Relaxed structures: Al3Ga on amorphous Al2O3

The learned potential PET-MAD made the oxide and the electrode by melting and quenching. DFT then relaxed the atoms toward forces of 0.1 eV/Å.

A periodic stack of oxide and electrode (Al111Ga17O87), relaxed in r2SCAN:
215
Lattice="10.5 0 0 0 10.5 0 0 0 27.2853" pbc="T T T"
O 10.05 9.668 0.001
O 7.485 7.972 0.196
Al 9.833 2.848 0.448
O 1.767 5.41 0.474
O 6.86 5.319 0.711
Al 0.138 5.839 0.748
O 4.205 1.216 1.13
O 1.102 2.694 1.09
O 3.987 4.128 1.139
O 8.997 1.407 1.161
O 6.419 2.78 1.278
O 9.777 4.418 1.446
O 2.232 9.115 1.387
Al 4.848 9.917 1.437
O 6.613 10.209 1.449
Al 7.286 1.295 1.602
Al 9.839 10.382 1.621
Al 4.752 2.693 1.896
Al 2.673 5.048 1.893
O 5.415 8.122 1.916
Al 7.192 8.538 1.868
O 0.156 7.124 2.034
O 0.701 0.571 2.414
Al 6.892 5.445 2.47
Al 1.683 7.868 2.475
O 8.893 9.118 2.472
O 2.959 6.688 2.609
Al 1.174 2.36 2.849
O 7.69 6.988 2.785
Al 2.305 10.377 2.85
Al 4.599 7.145 3.115
O 4.068 10.014 3.057
O 7.753 4.126 3.244
Al 9.483 4.208 3.193
O 7.371 1.399 3.32
O 1.954 4.212 3.307
O 5.335 5.55 3.268
Al 9.336 7.391 3.28
O 2.544 1.532 3.585
O 5.176 2.907 3.597
O 1.488 9.015 3.841
O 10.268 2.805 3.898
O 9.794 5.685 3.998
Al 6.946 2.898 4.275
Al 4.742 4.307 4.649
O 4.656 8.016 4.638
Al 4.834 9.776 4.64
Al 7.833 0.473 4.752
O 9.586 0.177 4.971
O 9.792 7.855 4.979
O 6.472 10.01 5.02
Al 2.215 4.659 5.076
Al 0.221 9.333 5.111
O 3.662 5.682 5.201
Al 2.822 1.688 5.313
O 8.064 2.126 5.482
O 3.355 3.334 5.473
O 6.282 4.14 5.472
Al 9.893 1.928 5.551
O 3.583 0.098 5.663
Al 9.982 6.183 5.675
O 1.185 1.763 5.997
Al 4.402 7.024 6.06
O 1.047 5.435 6.159
O 1.013 9.431 6.636
O 8.676 5.626 6.692
Al 6.958 5.096 6.764
O 5.902 6.551 6.819
O 3.366 8.005 7.039
Al 2.75 9.669 6.982
Al 0.983 1.804 7.858
Al 1.542 5.396 8.093
Ga 8.972 2.536 8.16
Al 0.333 9.796 8.428
Al 9.018 5.592 8.602
Al 6.055 6.928 8.67
Al 7.958 0.305 8.925
Al 5.413 1.62 8.89
Ga 6.586 3.927 8.942
Al 3.316 7.819 8.926
Al 2.98 3.088 9.042
Ga 8.352 8.207 8.991
Al 3.023 0.252 9.227
Al 5.623 9.459 9.439
Al 0.55 7.431 9.504
Ga 0.299 3.702 9.589
Al 4.126 5.322 9.568
Al 9.872 1.203 10.681
Ga 7.925 5.076 10.976
Al 7.95 9.594 11.445
Al 4.072 1.394 11.509
Al 6.332 2.997 11.545
Al 1.654 0.147 11.584
Ga 2.783 8.215 11.67
Al 1.718 3.04 11.842
Al 0.044 5.726 11.821
Ga 2.848 5.455 12.025
Al 10.424 8.457 12.041
Al 5.499 5.727 12.118
Al 5.487 8.58 12.113
Ga 9.473 3.322 12.397
Al 7.869 7.126 12.521
Ga 7.812 1.297 12.845
Al 4.46 3.417 13.501
Al 10.256 0.221 13.633
Ga 5.097 0.341 13.748
Al 1.429 6.959 13.915
Al 2.488 1.253 13.99
Al 9.389 5.381 14.391
Al 3.822 8.342 14.367
Ga 0.403 2.898 14.738
Al 6.535 5.119 14.744
Al 3.772 5.605 14.948
Al 7.715 7.552 15.2
Ga 1.327 9.274 15.221
Al 6.176 2.261 15.401
Al 8.772 1.197 15.584
Al 6.747 9.926 15.757
Al 1.285 5.035 15.867
Al 3.484 2.995 16.063
Al 3.887 10.4 16.136
Al 10.242 7.366 16.191
Al 8.221 3.756 16.379
Al 5.276 7.265 16.479
Al 1.377 1.176 16.65
Al 8.652 10.087 17.926
Al 4.256 5.142 18.013
Al 7.44 7.215 18.033
Al 1.159 9.357 18.04
Ga 9.972 2.387 18.101
Ga 5.24 2.374 18.157
Al 9.467 5.222 18.205
Ga 1.395 6.292 18.155
Ga 5.679 9.637 18.212
Al 2.042 3.193 18.476
Al 3.474 7.999 18.499
Ga 3.253 0.477 18.75
Al 6.797 4.554 18.78
Al 7.671 1.776 19.05
Al 9.761 7.918 19.072
O 2.182 3.514 20.27
Al 2.705 5.285 20.343
O 3.699 7.69 20.27
Al 8.91 4.428 20.568
O 7.037 4.48 20.664
Al 5.227 8.554 20.697
O 7.862 1.713 20.881
O 9.476 7.874 20.906
O 6.801 9.421 20.97
O 6.21 7.037 21.148
O 10.077 3.217 21.273
O 1.651 6.455 21.278
Al 7.746 7.969 21.326
O 0.432 0.951 21.501
Al 5.739 5.372 21.481
Al 1.411 2.561 21.553
Al 6.988 0.46 21.744
O 3.953 5.194 21.724
Al 0.05 6.842 21.911
Al 2.94 7.749 21.898
Al 9.357 1.6 21.951
O 9.477 5.436 21.983
O 4.395 8.911 22.284
O 1.649 8.884 22.363
O 5.508 0.843 22.522
O 2.54 1.401 22.543
O 8.524 0.104 22.642
Al 1.345 0.066 22.685
O 1.578 3.955 22.858
Al 10.286 4.139 22.98
O 7.755 7.915 23.097
Al 4.115 1.557 23.259
Al 3.145 4.686 23.329
O 6.174 5.297 23.255
O 9.805 2.451 23.499
O 4.417 3.266 23.54
O 2.841 7.015 23.549
O 0.12 7.05 23.706
Al 5.074 9.563 23.816
Al 6.574 6.901 23.943
Al 8.347 9.484 24.018
Al 1.43 8.209 24.099
Al 5.972 3.803 24.221
O 7.321 2.661 24.323
O 0.72 10.021 24.306
O 6.685 9.982 24.435
O 5.183 7.83 24.535
O 9.62 4.702 24.579
O 4.132 0.413 24.657
Al 9.347 6.461 24.945
Al 9.096 2.991 25.009
Al 7.128 1.044 25.133
O 3.278 5.147 25.051
O 9.099 8.378 25.14
Al 3.698 6.943 25.198
O 8.812 0.55 25.283
O 7.455 6.33 25.36
O 2.328 8.13 25.711
Al 0.011 0.286 25.799
O 5.662 4.087 25.939
O 0.121 2.237 26.119
O 3.351 2.638 26.305
O 6.115 1.431 26.436
Al 4.411 1.03 26.461
Al 3.992 4.47 26.548
O 1.739 0.381 26.588
O 8.463 3.325 26.662
O 4.665 6.389 26.678
O 9.862 6.641 26.711
Al 6.438 6.625 26.843
Al 9.095 8.258 26.844
Al 1.792 2.119 26.856
Al 2.563 9.36 26.949
O 4.267 9.744 27.023
Al 6.848 3.716 27.164

A periodic stack of oxide and electrode (Al111Ga17O87), relaxed in r2SCAN:
215
Lattice="10.5 0 0 0 10.5 0 0 0 27.9363" pbc="T T T"
O 1.419 2.01 0.02
O 2.706 4.155 0.245
Al 2.945 5.971 0.223
O 6.341 3.71 0.257
O 9.181 4.492 0.265
Al 0.497 0.526 0.479
O 6.652 6.19 0.469
Al 5.838 2.042 0.628
O 4.098 1.593 0.788
O 1.902 9.92 0.926
Al 3.715 10.316 1.006
Al 2.731 2.678 1.112
O 1.184 6.138 1.092
Al 7.612 4.864 1.214
Al 5.788 7.679 1.224
Al 1.242 7.969 1.195
O 9.898 8.307 1.318
Al 10.303 5.215 1.494
O 4.172 6.653 1.556
O 5.104 9.491 1.747
O 10.309 1.126 2
O 6.345 1.52 2.217
O 8.871 6.068 2.204
O 8.199 9.771 2.599
O 0.377 4.089 2.688
O 6.769 7.633 2.676
Al 8.609 7.987 2.719
O 2.396 2.341 2.801
O 7.473 4.131 2.805
O 2.035 7.873 2.833
Al 6.472 10.283 2.768
Al 0.609 2.377 2.98
Al 3.376 6.602 3.182
Al 9.363 0.405 3.465
Al 6.757 2.726 3.629
O 2.803 4.993 3.7
Al 8.213 5.504 3.873
O 7.964 1.441 4.075
O 5.008 2.979 4.195
Al 3.167 3.145 4.273
Al 0.989 4.964 4.336
Al 1.187 8.343 4.303
O 10.348 9.493 4.26
O 6.036 9.607 4.307
O 10.479 1.586 4.37
O 8.641 7.3 4.378
Al 6.169 7.678 4.411
O 4.336 7.377 4.497
O 9.656 4.852 4.732
O 6.55 5.866 4.66
O 1.112 6.685 5.01
O 1.549 3.454 5.184
O 7.242 3.376 5.45
O 2.236 9.139 5.472
O 3.454 1.703 5.618
Al 8.05 1.72 5.887
Al 0.548 2.151 5.933
Al 5.088 2.385 5.947
Al 3.6 8.1 5.963
Al 6.534 4.871 6.121
O 6.826 8.178 6.121
Al 6.159 9.877 6.065
Al 10.226 9.863 6.118
O 8.675 0.09 6.23
Al 8.42 7.415 6.18
O 6.305 1.15 6.313
Al 9.374 4.493 6.438
Al 2.877 0.199 6.49
O 4.452 9.537 6.496
O 1.022 0.567 6.574
O 9.49 2.734 6.588
O 10.043 8.119 6.635
O 8.072 5.682 6.743
O 5.103 4 6.795
Al 0.953 6.877 6.882
O 2.79 7.033 7.12
O 0.297 5.226 7.185
Al 4.534 4.339 8.528
Al 3.195 6.771 8.934
Ga 3.665 0.596 8.958
Al 0.497 4.902 8.999
Al 2.293 2.939 9.201
Ga 5.962 6.479 9.268
Ga 7.58 8.658 9.323
Ga 0.555 7.365 9.534
Ga 8.796 0.554 9.57
Al 6.173 0.802 9.706
Ga 9.311 3.19 9.849
Ga 6.706 3.606 9.933
Al 2.247 9.235 10.02
Ga 0.773 0.941 10.143
Al 8.648 6.24 10.172
Al 4.966 8.798 10.188
Ga 4.29 2.577 10.886
Al 2.479 4.87 11.054
Al 9.835 8.965 11.115
Al 6.267 5.516 11.87
Al 3.08 7.33 11.856
Al 7.159 9.419 11.983
Ga 0.263 4.079 12.316
Al 8.168 3.558 12.402
Ga 8.368 1.01 12.715
Ga 0.582 6.867 12.733
Al 0.44 1.277 12.835
Al 2.097 9.644 12.758
Ga 4.189 0.98 12.998
Al 8.189 7.092 12.951
Al 2.576 3.054 13.183
Al 4.825 8.894 13.202
Ga 4.09 5.305 13.41
Al 9.913 9.249 13.78
Al 6.405 1.65 14.319
Al 6.805 4.749 14.41
Al 9.687 5.215 14.457
Al 2.924 7.494 14.672
Al 0.737 2.499 15.399
Al 8.978 0.627 15.493
Al 3.485 1.712 15.54
Al 8.047 8.306 15.562
Al 1.187 10.266 15.603
Al 2.953 4.444 15.711
Al 0.367 7.503 15.702
Al 5.375 7.765 15.739
Al 8.649 3.246 16.105
Ga 6.267 10.386 16.247
Ga 5.866 3.168 16.393
Al 3.589 9.749 16.628
Ga 6.929 5.872 16.71
Al 0.406 4.836 16.804
Al 2.541 6.718 17.382
Al 2.106 2.752 17.913
Al 10.456 1.019 17.994
Al 8.914 7.479 18.036
Al 1.015 8.973 18.262
Al 8.201 10.093 18.318
Al 5.099 5.981 18.52
Al 7.702 2.418 18.583
Al 4.845 2.937 18.833
Al 5.635 0.284 18.969
Al 3.873 8.508 19.021
Al 7.911 5.208 19.134
Al 0.366 6.117 19.15
Al 2.835 0.544 19.193
Al 10.194 3.345 19.302
Al 2.868 4.836 19.392
Al 6.628 8.097 19.365
O 3.562 8.365 20.768
Al 7.141 1.193 21.12
O 0.217 2.808 21.091
O 2.553 4.807 21.18
O 6.523 7.844 21.196
Al 6.493 4.707 21.264
Al 4.832 7.481 21.646
O 0.534 10.083 21.57
O 8.756 0.491 21.739
Al 10.358 1.214 21.736
O 6.442 2.919 21.688
Al 0.517 6.662 21.674
Al 2.219 9.379 21.651
O 4.978 5.67 21.757
O 9.521 7.613 21.862
Al 1.252 3.893 21.995
Al 7.818 7.278 22.259
O 1.742 7.728 22.427
Al 9.557 9.342 22.445
Al 3.722 4.668 22.57
O 6.498 0.639 22.768
O 7.43 5.622 22.816
O 0.429 5.209 22.898
O 2.492 3.249 23.037
O 4.39 8.259 23.141
Al 5.897 2.273 23.311
O 7.95 8.728 23.286
O 2.52 10.274 23.29
O 10.405 1.596 23.554
O 4.876 3.753 23.665
Al 2.726 7.45 23.924
O 3.353 5.777 24
O 10.384 9.509 24.029
Al 7.073 10.018 23.997
O 4.544 1.205 24.125
O 7.511 2.965 24.076
Al 4.166 9.809 24.09
Al 3.272 2.374 24.342
Al 7.491 4.742 24.341
Al 1.137 0.299 24.422
Al 8.906 1.934 24.409
Al 0.316 5.458 24.655
O 1.017 7.038 24.909
O 8.148 0.458 25.064
O 9.075 5.057 25.137
O 5.781 9.615 25.115
Al 4.379 4.891 25.174
O 3.239 8.617 25.16
O 1.91 1.68 25.286
Al 0.072 8.466 25.428
O 6.213 5.036 25.545
O 3.521 3.453 25.756
O 0.768 4.29 26.007
O 1.124 9.787 26.147
O 9.136 2.436 26.187
Al 1.982 3.059 26.544
O 9.316 7.976 26.462
Al 9.584 4.082 26.552
Al 2.639 9.037 26.699
Al 8.268 1.002 26.752
O 4.219 5.777 26.834
Al 5.849 9.813 26.858
O 6.58 0.949 27.329
Al 5.811 5.181 27.266
O 4.13 9.827 27.292
O 9.369 0.029 27.696
O 2.34 7.663 27.706
O 6.916 8.763 27.873
Al 8.789 8.79 27.856

A periodic stack of oxide and electrode (Al111Ga17O87), relaxed in r2SCAN:
215
Lattice="10.5 0 0 0 10.5 0 0 0 27.8385" pbc="T T T"
O 3.325 0.267 0.056
O 5.339 2.538 0.142
O 4.632 5.499 0.1
O 0.246 7.439 0.078
O 7.487 4.235 0.225
Al 1.525 3.394 0.335
O 6.575 10.398 0.285
Al 6.393 8.687 0.377
O 1.009 1.675 0.567
Al 5.805 4.242 0.558
O 8.044 8.104 0.842
Al 3.05 5.468 0.895
Al 6.428 1.387 1.079
O 1.011 9.645 1.162
Al 8.708 3.606 1.255
O 10.474 4.053 1.282
O 4.989 8.271 1.29
O 2.917 3.761 1.503
O 8.167 1.878 1.579
Al 0.857 7.951 1.816
Al 1.553 0.656 1.933
O 2.13 6.609 1.871
O 5.578 4.164 2.358
O 9.885 7.011 2.44
O 5.457 1.547 2.574
Al 4.054 2.903 2.612
Al 8.301 7.805 2.639
O 3.02 1.149 2.713
Al 10.231 5.266 2.675
Al 8.895 0.79 2.798
O 8.541 4.599 2.752
O 6.777 6.837 2.802
Al 5.211 7.731 2.902
O 0.167 0.853 3.043
O 8.32 9.605 3.047
Al 6.866 5.086 3.201
Al 4.449 0.384 3.44
O 4.173 6.49 3.587
O 1.434 8.236 3.643
Al 2.364 6.642 3.658
O 5.045 9.27 3.844
O 1.005 5.392 3.91
O 3.448 3.353 4.242
O 8.658 1.331 4.448
O 8.356 7.678 4.697
Al 0.153 0.907 4.845
O 7.025 5.07 4.921
Al 8.362 9.419 4.862
O 4.48 0.959 5.086
Al 0.972 8.879 5.253
O 0.524 2.525 5.351
O 9.969 9.832 5.36
O 1.798 10.475 5.372
Al 2.109 3.302 5.495
Al 4.341 6.29 5.453
O 2.598 6.555 5.455
Al 4.572 2.78 5.58
Al 0.886 5.923 5.716
Al 8.166 6.226 5.654
Al 5.444 9.289 5.677
Al 7.586 1.525 5.822
O 9.639 5.259 5.76
O 5.446 7.561 5.811
O 7.045 10.215 5.766
O 6.299 2.704 5.903
O 4.708 4.673 6.104
Al 3.148 0.571 6.385
O 0.519 7.577 6.4
Al 10.133 3.676 6.546
O 3.14 2.356 6.574
O 1.353 4.461 6.556
Al 6.416 4.454 6.572
O 8.765 2.448 6.827
O 4.308 9.805 6.942
O 7.343 5.941 7.184
Al 0.349 7.5 8.226
Al 8.669 2.561 8.65
Al 4.341 9.83 8.741
Ga 1.956 0.506 8.909
Al 7.099 6.319 8.905
Ga 6.217 3.647 9.131
Al 10.098 4.841 9.107
Ga 3.772 4.433 9.155
Ga 9.92 0.403 9.388
Ga 6.642 0.918 9.509
Al 1.557 3.011 9.74
Al 9.022 8.443 9.727
Ga 2.27 8.531 9.713
Ga 6.463 8.76 9.747
Al 4.482 7.01 9.754
Al 4.078 1.823 9.917
Al 1.841 5.906 9.992
Al 8.058 4.614 10.747
Al 9.741 2.408 11.322
Ga 0.124 7.423 11.612
Al 5.85 3.223 11.82
Al 9.89 10.067 12.028
Al 3.242 3.615 12.18
Al 4.709 8.533 12.213
Al 7.311 0.971 12.328
Al 1.649 1.405 12.264
Ga 7.538 8.74 12.313
Ga 4.714 5.812 12.512
Al 2.094 9.212 12.489
Al 4.356 0.876 12.667
Ga 7.265 6.189 12.686
Al 2.131 6.274 12.882
Al 8.261 3.573 13.291
Al 0.737 3.833 13.316
Al 9.773 6.112 13.749
Al 10.008 1.395 14.182
Al 10.1 9.029 14.545
Al 6.156 9.639 14.464
Ga 6.39 1.758 14.979
Ga 3.637 2.426 15.204
Ga 4.342 5.324 15.188
Al 7.073 5.329 15.222
Al 2.277 8.344 15.19
Al 1.646 5.7 15.543
Al 0.984 3.031 15.941
Al 7.826 7.939 15.93
Ga 3.963 10.283 15.893
Al 1.278 0.334 16.013
Al 8.391 0.135 16.087
Al 8.613 2.994 16.096
Al 4.988 7.756 16.213
Al 9.571 5.621 16.446
Al 5.677 3.479 16.88
Al 10.491 8.534 17.229
Al 3.158 4.391 17.598
Ga 4.457 1.4 18.19
Al 1.856 6.954 18.171
Al 7.681 4.611 18.322
Al 7.35 1.54 18.372
Al 6.755 7.262 18.443
Al 1.863 2.134 18.52
Al 2.463 9.831 18.51
Ga 8.283 9.327 18.611
Al 10.401 0.375 18.68
Al 9.578 6.532 19.105
Al 4.239 7.694 19.103
Al 9.642 2.964 19.188
Al 5.261 5.104 19.158
Al 5.778 9.936 19.234
Al 1.196 4.696 19.369
Al 7.496 3.838 20.833
O 9.05 2.919 20.942
O 3.964 7.748 20.959
O 1.878 4.989 21.079
O 5.642 10.203 21.085
Al 2.584 6.635 21.194
O 1.158 7.631 21.512
O 1.012 2.361 21.836
O 6.258 2.759 21.771
Al 9.076 6.587 21.765
O 2.876 10.216 21.8
Al 4.39 9.207 21.851
Al 1.311 9.316 21.858
O -0.001 10.472 21.884
Al 6.511 0.973 21.973
Al 9.784 1.746 22.044
O 7.857 5.222 22.029
O 3.388 2.76 22.11
O 8.201 0.71 22.231
Al 2.378 1.312 22.323
Al 1.91 3.804 22.329
O 8.536 8.164 22.271
Al 4.867 3.431 22.678
O 5.113 5.171 22.748
Al 9.04 9.721 22.684
O 2.827 6.48 23.031
O 10.127 6.216 23.247
Al 6.78 5.17 23.394
Al 1.212 7.131 23.482
O 4.772 8.581 23.454
O 5.761 0.767 23.554
O 1.303 8.889 23.628
O 9.803 2.463 23.716
Al 4.502 6.673 23.72
O 1.812 1.043 23.983
O 1.871 3.837 24.168
O 7.073 3.658 24.271
O 6.429 6.633 24.26
O 9.55 10.037 24.377
O 4.619 3.182 24.461
Al 0.836 2.405 24.664
Al 0.837 10.198 24.723
Al 6.02 2.051 24.847
Al 5.292 9.866 24.805
Al 8.619 3.071 24.887
Al 9.846 5.967 25.005
O 7.049 9.406 25.212
Al 3.324 4.1 25.3
O 4.015 5.841 25.337
O 0.97 6.641 25.253
Al 7.171 7.652 25.43
O 7.725 1.65 25.552
O 9.556 4.366 25.554
Al 8.414 0.018 25.661
O 5.003 0.916 25.805
O 0.223 1.359 25.934
O 8.833 7.237 25.872
O 4.364 8.798 25.943
O 1.493 9.655 26.281
O 2.871 2.923 26.62
Al 4.533 6.951 26.725
Al 1.442 6.693 26.904
O 6.248 7.428 26.898
Al 3.069 9.286 27.029
Al 4.04 1.613 27.084
O 9.371 9.902 27.065
Al 0.51 0.251 27.353
O 2.923 7.492 27.382
Al 9.252 8.143 27.415
O 1.828 5.071 27.453

A periodic stack of oxide and electrode (Al111Ga17O87), relaxed in r2SCAN:
215
Lattice="10.5 0 0 0 10.5 0 0 0 27.7921" pbc="T T T"
O 7.533 10.034 0.031
O 4.188 3.112 0.2
Al 3.307 1.59 0.268
O 5.246 7.776 0.495
Al 9.41 10.038 0.53
O 4.684 0.291 0.58
Al 1.622 5.867 0.575
Al 8.723 5.77 0.717
Al 4.097 9.141 0.729
O 0.779 10.028 0.705
Al 5.806 3.465 0.813
O 8.22 4.012 0.912
O 9.408 1.226 1.006
O 10.427 5.496 1.036
Al 6.37 0.32 1.055
O 6.742 2.018 1.077
O 1.83 7.525 1.17
O 7.58 6.869 1.407
Al 0.79 1.23 1.46
O 5.359 4.891 1.78
O 9.247 8.893 1.843
Al 8.449 2.457 1.877
Al 5.765 6.666 1.917
O 2.631 1.598 2.033
O 2.058 4.831 2.088
O 3.628 9.238 2.424
O 10.477 2.781 2.533
Al 0.335 4.533 2.531
O 6.453 9.764 2.503
Al 3.732 4.952 2.644
Al 2.617 7.823 2.746
Al 7.746 8.342 2.7
O 3.958 6.663 2.793
O 0.436 0.318 3.169
Al 10.336 9.16 3.237
O 7.696 2.366 3.421
O 6.442 7.318 3.434
Al 3.299 2.122 3.562
Al 4.938 9.823 3.582
O 1.165 8.051 3.725
O 4.772 1.123 3.795
O 9.832 5.056 3.789
O 4.006 3.785 3.942
Al 0.286 1.813 4.054
O 8.862 8.654 4.15
Al 6.426 1.721 4.393
O 1.85 2.543 4.563
O 4.675 8.777 4.901
Al 5.707 7.429 5.031
O 1.931 5.747 5.096
O 7.001 0.347 5.25
O 9.81 1.525 5.412
Al 1.145 7.278 5.405
Al 9.582 5.129 5.486
O 5.988 2.948 5.62
Al 1.848 4.095 5.604
Al 4.715 4.188 5.635
O 5.35 5.819 5.712
Al 8.75 8.134 5.823
O 9.948 6.823 5.889
Al 8.448 0.599 6.081
O 7.163 7.486 6.097
O 0.193 3.895 6.234
O 8.038 4.808 6.268
O 1.387 8.664 6.37
O 3.271 3.865 6.649
O 9.208 9.613 6.68
Al 7.215 3.338 6.854
Al 6.757 5.961 7.021
Al 10.179 2.355 7.081
O 8.339 2.047 7.227
O 0.729 0.899 7.439
Al 0.412 9.603 7.42
O 6.109 4.373 7.771
Al 3.05 3.981 8.516
Al 1.945 1.277 8.715
Ga 3.564 6.634 9.103
Ga 6.023 7.441 9.077
Al 3.309 9.461 9.052
Ga 0.941 6.001 9.269
Ga 0.571 3.414 9.386
Al 8.491 6.29 9.435
Al 5.536 4.292 9.489
Al 10.237 8.37 9.629
Al 4.281 1.876 9.736
Ga 5.844 10.069 9.773
Ga 6.944 1.951 9.97
Ga 8.962 0.262 10.272
Al 8.724 3.775 10.355
Ga 1.264 10.359 10.765
Al 7.817 8.421 10.999
Al 1.995 7.708 11.062
Ga 5.622 6.258 11.418
Ga 1.924 4.36 11.587
Al 3.863 10.16 11.734
Al 0.204 2.165 11.866
Al 8.048 5.738 12.257
Al 3.44 2.264 12.396
Al 5.798 3.784 12.421
Al 10.048 7.909 12.735
Al 6.102 0.881 12.77
Ga 4.107 7.779 12.81
Al 8.211 2.807 12.955
Al 8.864 10.498 12.977
Al 1.557 0.247 13.335
Al 10.264 4.628 13.29
Al 1.852 6.446 13.408
Al 6.805 8.229 13.398
Al 3.661 4.455 13.999
Al 10.468 2.024 14.675
Al 8.325 6.391 14.847
Ga 2.41 8.697 14.925
Al 2.718 2.068 15.089
Al 6.138 4.753 15.134
Ga 7.963 1.275 15.279
Ga 5.005 8.517 15.31
Al 8.79 9.074 15.404
Al 5.428 2.033 15.524
Al 1.346 4.508 15.603
Al 0.35 7.144 15.62
Al 8.779 3.906 15.79
Al 3.866 6.122 16.19
Al 3.715 10.483 16.616
Al 0.78 9.727 16.692
Al 6.537 10.049 16.849
Al 6.513 6.98 16.952
Al 9.489 1.116 17.456
Ga 1.676 1.819 17.576
Al 5.608 4.264 17.781
Al 1.421 5.965 17.936
Al 9.055 6.12 17.897
Al 10.427 3.694 17.984
Al 9.004 8.914 18.164
Al 5.327 1.662 18.417
Al 7.833 2.989 18.584
Al 3.142 3.672 18.846
Ga 3.792 8.949 18.796
Ga 3.933 6.371 18.864
Al 1.214 8.453 19.035
Al 6.389 8.682 19.153
Al 2.773 0.628 19.543
Al 7.734 0.524 19.618
Al 6.689 6.071 19.56
O 8.509 5.845 19.801
Al 9.583 4.355 20.436
Al 9.601 7.183 20.46
Al 5.228 0.076 20.557
O 3.038 3.807 20.682
O 0.443 8.407 20.702
O 0.089 2.879 21.124
O 0.076 5.729 21.102
O 2.124 1.051 21.184
Al 4.338 5.032 21.248
O 8.521 0.603 21.37
O 6.29 6.019 21.37
Al 1.894 2.771 21.645
O 8.259 3.813 21.725
O 8.441 7.89 21.651
Al 9.133 2.212 21.847
O 3.223 6.176 22.108
Al 1.476 5.713 22.159
Al 0.923 8.766 22.333
Al 8.578 9.567 22.283
Al 3.377 0.4 22.407
O 2.602 9.192 22.384
O 5.312 4.025 22.534
Al 6.953 4.74 22.46
Al 6.834 7.436 22.512
O 1.522 4.089 22.837
O 3.233 2.211 23.088
O 1.113 7.17 23.141
Al 3.378 7.707 23.086
O 5.146 7.885 23.062
O 10.145 9.668 23.135
O 7.167 9.192 23.268
O 9.264 2.185 23.603
O 7.393 6.035 23.657
Al 4.849 2.744 23.75
Al 5.567 9.387 23.955
O 4.157 10.424 23.977
O 6.361 2.001 24.21
Al 2.367 3.799 24.372
O 9.867 5.16 24.613
Al 7.953 1.624 24.712
Al 9.979 3.413 24.71
O 2.089 5.506 24.832
Al 0.568 6.525 24.808
O 9.673 7.684 24.781
O 3.083 8.051 24.819
Al 10.059 9.488 24.983
O 1.083 2.783 25.135
O 3.999 3.636 25.083
Al 8.437 6.426 25.113
O 8.434 10.476 25.149
O 1.072 10.272 25.427
Al 3.493 9.766 25.583
O 5.344 9.181 25.757
O 8.653 2.852 25.859
O 4.719 6.211 25.987
Al 2.93 6.629 25.951
O 7.306 7.645 25.958
Al 1.542 1.331 26.088
O 3.249 0.938 26.296
Al 7.898 9.246 26.341
O 1.17 7.104 26.527
Al 5.642 7.573 26.517
Al 4.38 4.452 26.638
O 8.513 5.577 26.735
O 9.656 9.086 26.821
Al 7.879 3.961 26.93
O 6.162 4.114 26.968
O 3.003 8.945 27.168
O 2.924 5.363 27.326
Al 1.261 8.62 27.562
O 1.463 1.944 27.725
